Relaxed structures from a DFT study of gaseous ScMe2(OH); name: hydroxodimethylscandium

They can include metastable forms and fragments. An ion may have rearranged or come apart. Learned potentials proposed many of the starting structures.

The neutral form of ScMe2(OH) (2 C, 7 H, 1 O and 1 Sc atoms, singlet), relaxed in ωB97X-D3(BJ):
11
pbc="F F F"
Sc -0.366 0.257 -0.321
C -0.79 -1.7 0.588
H -0.186 -2.483 0.106
H -1.834 -2.026 0.526
H -0.505 -1.71 1.649
C 1.555 1.182 0.215
H 1.776 1.033 1.281
H 1.631 2.256 0.012
H 2.377 0.7 -0.334
O -1.535 1.043 -1.546
H -2.124 1.448 -2.177

The cation of ScMe2(OH) (2 C, 7 H, 1 O and 1 Sc atoms, charge +1, doublet), relaxed in ωB97X-D3(BJ):
11
pbc="F F F"
Sc -0.713 0.546 0.222
C -0.817 -1.54 0.504
H -0.314 -2.077 -0.308
H -1.859 -1.879 0.516
H -0.351 -1.843 1.452
C 1.75 1.143 0.302
H 1.925 1.64 1.251
H 1.667 1.746 -0.602
H 2.004 0.087 0.213
O -1.431 1.053 -1.347
H -1.86 1.124 -2.202

The anion of ScMe2(OH) (2 C, 7 H, 1 O and 1 Sc atoms, charge -1, doublet), relaxed in ωB97X-D3(BJ):
11
pbc="F F F"
Sc -0.519 -0.639 -0.146
C 1.455 -0.846 0.917
H 2.203 -0.161 0.489
H 1.358 -0.592 1.983
H 1.876 -1.86 0.861
C -1.205 1.494 0.086
H -1.306 1.763 1.148
H -2.173 1.695 -0.394
H -0.474 2.19 -0.355
O -0.437 -1.198 -1.987
H -0.778 -1.844 -2.601

The neutral form of ScMe(OH) (1 C, 4 H, 1 O and 1 Sc atoms, doublet), relaxed in ωB97X-D3(BJ):
7
pbc="F F F"
Sc -0.72 0.747 -0.706
C 0.068 -1.209 -0.14
H -0.226 -1.984 -0.862
H -0.303 -1.529 0.843
H 1.164 -1.217 -0.086
O -0.212 2.307 0.167
H 0.23 2.885 0.783

The cation of ScMe(OH) (1 C, 4 H, 1 O and 1 Sc atoms, charge +1, singlet), relaxed in ωB97X-D3(BJ):
7
pbc="F F F"
Sc 0.987 -0.799 0.332
C -0.722 0.311 0.787
H -1.579 -0.018 0.189
H -0.981 0.206 1.849
H -0.565 1.374 0.575
O 1.394 -0.635 -1.397
H 1.466 -0.44 -2.335

The anion of ScMe(OH) (1 C, 4 H, 1 O and 1 Sc atoms, charge -1, singlet), relaxed in ωB97X-D3(BJ):
7
pbc="F F F"
Sc 0.522 -0.064 1.174
C -1.036 0.591 -0.266
H -2.015 0.252 0.113
H -0.942 0.246 -1.304
H -1.06 1.693 -0.28
O 1.985 -1.119 0.582
H 2.546 -1.6 -0.019
